Relaxed structures from a DFT study of interstitial Fe at the Lomer edge dislocation in Si (Fd-3m)

They can include metastable forms and reference structures, such as a clean host or a free molecule. Learned potentials proposed many of the starting structures, and made any amorphous part.

The defect in the dipole's cell (FeSi560, net moment 2 μB), relaxed in r2SCAN:
561
Lattice="19.118 -19.3038 -1.9265 19.1181 19.3038 1.9234 0 0 15.3992" pbc="T T T"
Si 19.195 -17.248 -0.001
Si 21.213 -15.866 -0.002
Si 17.386 -15.842 -0.002
Si 15.892 -11.679 -0.001
Si 19.626 -11.74 -0.002
Si 23.468 -11.733 -0.002
Si 12.123 -11.557 0
Si 25.448 -10.37 -0.002
Si 10.192 -10.291 0.001
Si 14.047 -10.294 -0.001
Si 17.782 -10.318 -0.001
Si 21.55 -10.346 -0.002
Si 8.273 -6.471 0
Si 12.115 -6.47 -0.001
Si 15.826 -6.309 -0.001
Si 19.53 -6.195 -0.003
Si 23.397 -6.167 -0.002
Si 27.352 -6.037 -0.004
Si 31.277 -6.038 -0.004
Si 10.194 -5.237 -0.001
Si 6.49 -5.021 -0.001
Si 13.898 -5.021 -0.001
Si 17.578 -4.815 -0.002
Si 21.395 -4.808 -0.004
Si 25.291 -4.742 -0.003
Si 33.336 -4.738 -0.002
Si 29.316 -4.577 -0.005
Si 9.004 -1.243 -0.001
Si 11.386 -1.243 0
Si 5.41 -0.764 0
Si 14.979 -0.763 -0.001
Si 1.539 -0.708 0
Si 18.853 -0.707 -0.001
Si 22.73 -0.66 -0.002
Si 35.901 -0.665 -0.003
Si 26.66 -0.559 -0.006
Si 31.96 -0.543 -0.003
Si 18.846 -18.592 1.923
Si 17.576 -14.486 1.923
Si 21.393 -14.496 1.923
Si 19.529 -13.107 1.923
Si 23.394 -13.136 1.923
Si 15.823 -12.992 1.924
Si 10.195 -9.008 1.924
Si 14.049 -9.009 1.924
Si 17.782 -8.983 1.923
Si 21.551 -8.955 1.923
Si 25.449 -8.934 1.923
Si 29.313 -8.927 1.922
Si 8.262 -7.745 1.924
Si 12.126 -7.744 1.924
Si 15.893 -7.622 1.924
Si 19.627 -7.561 1.923
Si 23.469 -7.57 1.922
Si 27.377 -7.484 1.922
Si 10.194 -3.991 1.924
Si 6.584 -3.72 1.924
Si 13.806 -3.72 1.924
Si 17.39 -3.458 1.923
Si 21.216 -3.439 1.92
Si 25.171 -3.344 1.922
Si 33.463 -3.34 1.923
Si 29.32 -3.116 1.917
Si 8.506 -2.476 1.924
Si 11.883 -2.477 1.924
Si 4.986 -2.097 1.925
Si 15.403 -2.097 1.923
Si 19.2 -2.051 1.923
Si 23.062 -2.029 1.912
Si 35.568 -2.018 1.922
Si 27.074 -1.903 1.917
Si 31.566 -1.894 1.921
Si 7.939 1.896 1.924
Si 12.451 1.896 1.924
Si 3.936 2.022 1.925
Si 16.455 2.024 1.923
Si 20.32 2.064 1.919
Si 24.093 2.096 1.93
Si 34.515 2.102 1.922
Si 27.612 2.463 1.898
Si 30.997 2.488 1.913
Si 10.194 3.111 1.924
Si 6.043 3.343 1.924
Si 14.346 3.343 1.924
Si 18.296 3.44 1.923
Si 22.127 3.478 1.923
Si 25.686 3.744 1.879
Si 32.921 3.728 1.919
Si 29.295 3.987 1.926
Si 8.257 7.483 1.924
Si 12.131 7.483 1.924
Si 16.037 7.571 1.924
Si 19.877 7.567 1.923
Si 23.612 7.623 1.927
Si 27.379 7.747 1.929
Si 10.194 8.926 1.924
Si 14.057 8.935 1.924
Si 17.954 8.96 1.924
Si 21.723 8.987 1.924
Si 25.455 9.01 1.925
Si 23.681 12.996 1.923
Si 16.11 13.139 1.924
Si 19.975 13.111 1.924
Si 18.111 14.5 1.924
Si 21.928 14.489 1.923
Si 19.195 -17.249 3.848
Si 21.213 -15.866 3.848
Si 17.386 -15.842 3.848
Si 15.892 -11.679 3.848
Si 19.626 -11.74 3.848
Si 23.468 -11.733 3.847
Si 12.123 -11.557 3.848
Si 25.449 -10.369 3.847
Si 10.192 -10.291 3.847
Si 14.047 -10.294 3.848
Si 17.782 -10.319 3.848
Si 21.55 -10.346 3.847
Si 8.273 -6.471 3.849
Si 12.115 -6.47 3.849
Si 15.826 -6.309 3.849
Si 19.531 -6.194 3.848
Si 23.398 -6.167 3.847
Si 27.353 -6.036 3.847
Si 31.276 -6.035 3.847
Si 10.194 -5.237 3.849
Si 6.491 -5.021 3.849
Si 13.899 -5.021 3.849
Si 17.579 -4.815 3.848
Si 21.396 -4.807 3.848
Si 25.291 -4.742 3.847
Si 33.337 -4.739 3.847
Si 29.315 -4.572 3.847
Si 9.004 -1.243 3.849
Si 11.386 -1.243 3.849
Si 5.41 -0.764 3.849
Si 14.978 -0.763 3.848
Si 1.538 -0.708 3.849
Si 18.849 -0.706 3.848
Si 22.679 -0.701 3.848
Si 35.898 -0.664 3.847
Si 26.675 -0.577 3.848
Si 31.952 -0.543 3.847
Si 7.545 0.546 3.849
Si 12.843 0.546 3.849
Si 3.602 0.669 3.849
Si 16.785 0.671 3.848
Si 20.652 0.724 3.848
Si 24.492 0.683 3.848
Si 34.089 0.769 3.847
Si 28.136 1.224 3.847
Si 30.521 1.271 3.848
Fe 25.948 2.384 3.848
Si 10.194 4.572 3.849
Si 6.169 4.741 3.849
Si 14.219 4.741 3.849
Si 18.111 4.809 3.849
Si 21.914 4.822 3.848
Si 25.6 5.022 3.848
Si 33.013 5.024 3.847
Si 29.309 5.233 3.847
Si 8.231 6.035 3.849
Si 12.156 6.035 3.849
Si 16.109 6.168 3.849
Si 19.969 6.203 3.849
Si 23.671 6.301 3.848
Si 27.389 6.462 3.848
Si 31.228 6.47 3.847
Si 17.955 10.35 3.849
Si 21.723 10.324 3.848
Si 25.456 10.296 3.848
Si 14.058 10.37 3.849
Si 16.037 11.736 3.849
Si 19.878 11.744 3.849
Si 23.612 11.684 3.848
Si 12.132 11.82 3.849
Si 22.117 15.845 3.848
Si 18.291 15.87 3.849
Si 20.308 17.252 3.848
Si 18.847 -18.592 5.773
Si 17.577 -14.486 5.773
Si 21.393 -14.496 5.773
Si 19.529 -13.107 5.773
Si 23.395 -13.136 5.772
Si 15.826 -12.99 5.775
Si 10.193 -9.011 5.773
Si 14.048 -9.01 5.773
Si 17.782 -8.983 5.773
Si 21.551 -8.955 5.772
Si 25.449 -8.934 5.772
Si 29.313 -8.927 5.772
Si 8.261 -7.746 5.774
Si 12.125 -7.746 5.773
Si 15.892 -7.622 5.773
Si 19.627 -7.561 5.773
Si 23.469 -7.57 5.772
Si 27.377 -7.484 5.772
Si 10.194 -3.991 5.774
Si 6.584 -3.72 5.774
Si 13.806 -3.719 5.773
Si 17.39 -3.458 5.772
Si 21.216 -3.439 5.775
Si 25.171 -3.344 5.772
Si 33.463 -3.339 5.771
Si 29.32 -3.116 5.778
Si 8.506 -2.476 5.774
Si 11.883 -2.477 5.774
Si 4.986 -2.097 5.774
Si 15.403 -2.096 5.773
Si 19.2 -2.051 5.773
Si 23.062 -2.029 5.783
Si 35.567 -2.018 5.771
Si 27.074 -1.903 5.778
Si 31.566 -1.894 5.773
Si 7.939 1.896 5.774
Si 12.451 1.896 5.774
Si 3.936 2.022 5.774
Si 16.455 2.024 5.774
Si 20.32 2.064 5.777
Si 24.093 2.096 5.766
Si 34.515 2.102 5.772
Si 27.612 2.463 5.797
Si 30.997 2.487 5.782
Si 10.194 3.111 5.774
Si 6.043 3.343 5.774
Si 14.346 3.343 5.774
Si 18.296 3.44 5.775
Si 22.127 3.478 5.773
Si 25.686 3.744 5.816
Si 32.921 3.728 5.776
Si 29.295 3.987 5.769
Si 8.257 7.483 5.774
Si 12.131 7.483 5.774
Si 16.037 7.571 5.774
Si 19.877 7.568 5.774
Si 23.612 7.623 5.769
Si 27.379 7.747 5.767
Si 10.194 8.926 5.774
Si 14.057 8.935 5.774
Si 17.954 8.96 5.774
Si 21.723 8.987 5.772
Si 25.455 9.01 5.771
Si 23.681 12.996 5.773
Si 16.111 13.138 5.774
Si 19.975 13.111 5.773
Si 18.111 14.5 5.774
Si 21.928 14.489 5.773
Si 19.197 -17.249 7.698
Si 21.214 -15.866 7.697
Si 17.387 -15.842 7.698
Si 15.893 -11.679 7.7
Si 19.626 -11.74 7.698
Si 23.468 -11.733 7.697
Si 12.123 -11.557 7.698
Si 25.449 -10.37 7.697
Si 10.195 -10.287 7.7
Si 14.047 -10.294 7.698
Si 17.782 -10.318 7.699
Si 21.55 -10.346 7.697
Si 8.273 -6.471 7.698
Si 12.115 -6.47 7.697
Si 15.826 -6.309 7.698
Si 19.53 -6.195 7.698
Si 23.397 -6.167 7.697
Si 27.352 -6.037 7.698
Si 31.277 -6.038 7.699
Si 10.194 -5.237 7.698
Si 6.49 -5.021 7.699
Si 13.898 -5.021 7.698
Si 17.578 -4.815 7.698
Si 21.395 -4.808 7.7
Si 25.291 -4.742 7.698
Si 33.336 -4.738 7.697
Si 29.316 -4.577 7.7
Si 9.004 -1.243 7.699
Si 11.386 -1.244 7.699
Si 5.41 -0.764 7.699
Si 14.979 -0.763 7.698
Si 1.539 -0.708 7.699
Si 18.853 -0.707 7.698
Si 22.73 -0.66 7.698
Si 35.901 -0.665 7.696
Si 26.66 -0.559 7.701
Si 31.96 -0.543 7.697
Si 7.545 0.545 7.699
Si 12.843 0.546 7.699
Si 3.603 0.669 7.699
Si 16.787 0.669 7.698
Si 20.663 0.714 7.697
Si 24.543 0.769 7.69
Si 34.094 0.768 7.697
Si 28.114 1.225 7.707
Si 30.497 1.242 7.699
Si 10.194 4.572 7.699
Si 6.169 4.741 7.699
Si 14.219 4.741 7.699
Si 18.113 4.811 7.699
Si 21.924 4.823 7.7
Si 33.017 5.028 7.699
Si 25.608 5.051 7.722
Si 29.309 5.235 7.695
Si 8.232 6.035 7.699
Si 12.156 6.035 7.699
Si 16.11 6.169 7.699
Si 19.974 6.202 7.701
Si 23.671 6.322 7.701
Si 27.399 6.485 7.698
Si 31.229 6.471 7.696
Si 17.955 10.35 7.699
Si 21.723 10.323 7.697
Si 25.456 10.294 7.696
Si 14.058 10.37 7.699
Si 16.037 11.736 7.699
Si 19.878 11.744 7.698
Si 23.613 11.683 7.697
Si 12.132 11.82 7.699
Si 22.117 15.846 7.698
Si 18.29 15.871 7.698
Si 20.308 17.252 7.698
Si 18.848 -18.592 9.623
Si 17.577 -14.486 9.623
Si 21.393 -14.496 9.622
Si 19.529 -13.107 9.623
Si 23.395 -13.136 9.622
Si 15.823 -12.993 9.623
Si 10.196 -9.006 9.624
Si 14.049 -9.009 9.623
Si 17.783 -8.982 9.623
Si 21.55 -8.956 9.622
Si 25.449 -8.935 9.622
Si 29.313 -8.928 9.622
Si 8.262 -7.744 9.624
Si 12.127 -7.743 9.623
Si 15.893 -7.622 9.623
Si 19.627 -7.561 9.623
Si 23.469 -7.57 9.622
Si 27.376 -7.485 9.623
Si 10.194 -3.992 9.624
Si 6.583 -3.72 9.624
Si 13.806 -3.721 9.623
Si 17.39 -3.458 9.622
Si 21.217 -3.434 9.622
Si 25.162 -3.345 9.624
Si 33.462 -3.341 9.622
Si 29.314 -3.113 9.623
Si 8.506 -2.476 9.623
Si 11.883 -2.477 9.624
Si 4.986 -2.097 9.624
Si 15.402 -2.097 9.623
Si 19.2 -2.052 9.622
Si 23.059 -2.018 9.622
Si 35.568 -2.019 9.622
Si 27.058 -1.9 9.626
Si 31.566 -1.894 9.622
Si 7.939 1.896 9.624
Si 12.45 1.895 9.623
Si 3.937 2.022 9.624
Si 16.453 2.023 9.623
Si 20.31 2.056 9.623
Si 24.106 2.096 9.619
Si 34.519 2.101 9.621
Si 27.622 2.474 9.622
Si 30.999 2.477 9.621
Si 10.194 3.11 9.624
Si 6.043 3.343 9.623
Si 14.345 3.343 9.624
Si 18.293 3.439 9.623
Si 22.12 3.462 9.622
Si 25.701 3.721 9.627
Si 32.921 3.723 9.621
Si 29.309 3.991 9.621
Si 8.257 7.483 9.624
Si 12.131 7.483 9.624
Si 16.037 7.571 9.624
Si 19.877 7.567 9.625
Si 23.61 7.631 9.627
Si 27.381 7.753 9.627
Si 10.194 8.926 9.624
Si 14.057 8.935 9.624
Si 17.954 8.96 9.625
Si 21.72 8.991 9.624
Si 25.456 9.014 9.623
Si 23.681 12.996 9.622
Si 16.11 13.139 9.623
Si 19.975 13.112 9.622
Si 18.111 14.5 9.623
Si 21.928 14.489 9.622
Si 19.197 -17.249 11.548
Si 21.214 -15.866 11.547
Si 17.388 -15.842 11.548
Si 15.892 -11.679 11.547
Si 19.626 -11.74 11.547
Si 23.468 -11.734 11.547
Si 12.123 -11.557 11.549
Si 25.448 -10.37 11.547
Si 10.195 -10.287 11.547
Si 14.047 -10.294 11.548
Si 17.782 -10.319 11.547
Si 21.55 -10.346 11.547
Si 8.273 -6.471 11.55
Si 12.115 -6.47 11.549
Si 15.826 -6.309 11.548
Si 19.531 -6.193 11.548
Si 23.395 -6.168 11.547
Si 27.351 -6.037 11.547
Si 31.275 -6.037 11.547
Si 10.194 -5.237 11.549
Si 6.49 -5.021 11.549
Si 13.898 -5.021 11.549
Si 17.578 -4.814 11.548
Si 21.396 -4.805 11.547
Si 25.287 -4.743 11.547
Si 33.336 -4.738 11.547
Si 29.314 -4.575 11.547
Si 9.004 -1.243 11.548
Si 11.386 -1.244 11.549
Si 5.41 -0.764 11.549
Si 14.978 -0.764 11.548
Si 1.539 -0.708 11.549
Si 18.85 -0.708 11.548
Si 22.724 -0.666 11.548
Si 35.902 -0.665 11.546
Si 26.664 -0.545 11.547
Si 31.96 -0.543 11.547
Si 7.545 0.545 11.549
Si 12.843 0.545 11.548
Si 3.603 0.669 11.549
Si 16.786 0.669 11.548
Si 20.659 0.712 11.548
Si 24.531 0.769 11.548
Si 34.094 0.768 11.546
Si 28.122 1.244 11.547
Si 30.503 1.246 11.547
Si 10.194 4.572 11.549
Si 6.169 4.741 11.548
Si 14.219 4.74 11.549
Si 18.113 4.809 11.548
Si 21.929 4.816 11.548
Si 25.606 5.027 11.547
Si 33.013 5.023 11.547
Si 29.31 5.236 11.547
Si 8.232 6.035 11.549
Si 12.157 6.035 11.549
Si 16.111 6.168 11.548
Si 19.977 6.197 11.548
Si 23.678 6.314 11.547
Si 27.391 6.473 11.547
Si 31.23 6.472 11.547
Si 21.721 10.327 11.548
Si 25.456 10.299 11.548
Si 14.058 10.369 11.549
Si 17.954 10.352 11.548
Si 16.036 11.737 11.549
Si 19.876 11.747 11.548
Si 23.612 11.686 11.547
Si 12.132 11.819 11.549
Si 22.117 15.845 11.548
Si 18.291 15.87 11.548
Si 20.308 17.252 11.548
Si 18.847 -18.592 13.473
Si 17.577 -14.486 13.473
Si 21.393 -14.496 13.472
Si 19.529 -13.107 13.472
Si 23.395 -13.136 13.472
Si 15.826 -12.99 13.472
Si 10.193 -9.011 13.475
Si 14.048 -9.009 13.473
Si 17.782 -8.983 13.472
Si 21.55 -8.956 13.472
Si 25.449 -8.935 13.472
Si 29.313 -8.928 13.472
Si 8.261 -7.746 13.474
Si 12.125 -7.746 13.474
Si 15.892 -7.622 13.473
Si 19.626 -7.562 13.472
Si 23.469 -7.57 13.472
Si 27.376 -7.485 13.471
Si 10.194 -3.991 13.474
Si 6.584 -3.72 13.474
Si 13.806 -3.72 13.473
Si 17.39 -3.458 13.473
Si 21.218 -3.434 13.472
Si 25.162 -3.345 13.47
Si 33.462 -3.341 13.472
Si 29.314 -3.113 13.471
Si 8.506 -2.476 13.473
Si 11.883 -2.477 13.474
Si 4.986 -2.097 13.474
Si 15.403 -2.096 13.473
Si 19.2 -2.052 13.473
Si 23.059 -2.018 13.473
Si 35.567 -2.018 13.472
Si 27.058 -1.9 13.468
Si 31.566 -1.894 13.472
Si 7.939 1.896 13.474
Si 12.45 1.895 13.473
Si 3.937 2.022 13.474
Si 16.453 2.022 13.473
Si 20.31 2.056 13.473
Si 24.106 2.096 13.477
Si 34.519 2.101 13.471
Si 27.622 2.474 13.471
Si 30.999 2.477 13.473
Si 10.194 3.11 13.474
Si 6.043 3.343 13.473
Si 14.345 3.343 13.474
Si 18.293 3.439 13.473
Si 22.119 3.462 13.475
Si 25.701 3.721 13.468
Si 32.921 3.723 13.472
Si 29.309 3.991 13.473
Si 8.257 7.483 13.473
Si 12.132 7.483 13.473
Si 16.038 7.571 13.473
Si 19.877 7.568 13.471
Si 23.61 7.631 13.468
Si 27.381 7.753 13.468
Si 10.195 8.926 13.473
Si 14.058 8.934 13.473
Si 17.954 8.96 13.472
Si 21.72 8.991 13.471
Si 25.456 9.014 13.472
Si 23.681 12.996 13.473
Si 16.11 13.139 13.474
Si 19.975 13.112 13.474
Si 18.111 14.5 13.474
Si 21.928 14.489 13.473
Si 7.545 0.546 15.399
Si 12.843 0.546 15.398
Si 3.603 0.669 15.399
Si 16.787 0.67 15.398
Si 20.663 0.714 15.398
Si 24.543 0.769 15.405
Si 34.094 0.768 15.396
Si 28.114 1.226 15.387
Si 30.497 1.242 15.396
Si 10.194 4.572 15.398
Si 6.169 4.741 15.398
Si 14.219 4.741 15.398
Si 18.113 4.81 15.397
Si 21.924 4.823 15.396
Si 33.017 5.028 15.394
Si 25.607 5.051 15.373
Si 29.309 5.235 15.399
Si 8.232 6.035 15.398
Si 12.156 6.035 15.398
Si 16.11 6.169 15.398
Si 19.974 6.202 15.396
Si 23.67 6.322 15.394
Si 27.399 6.485 15.397
Si 31.229 6.471 15.398
Si 21.723 10.323 15.398
Si 25.456 10.294 15.399
Si 14.059 10.369 15.398
Si 17.955 10.35 15.398
Si 16.037 11.736 15.398
Si 19.878 11.744 15.398
Si 23.613 11.683 15.398
Si 12.133 11.819 15.398
Si 22.117 15.846 15.398
Si 18.29 15.87 15.398
Si 20.308 17.252 15.398
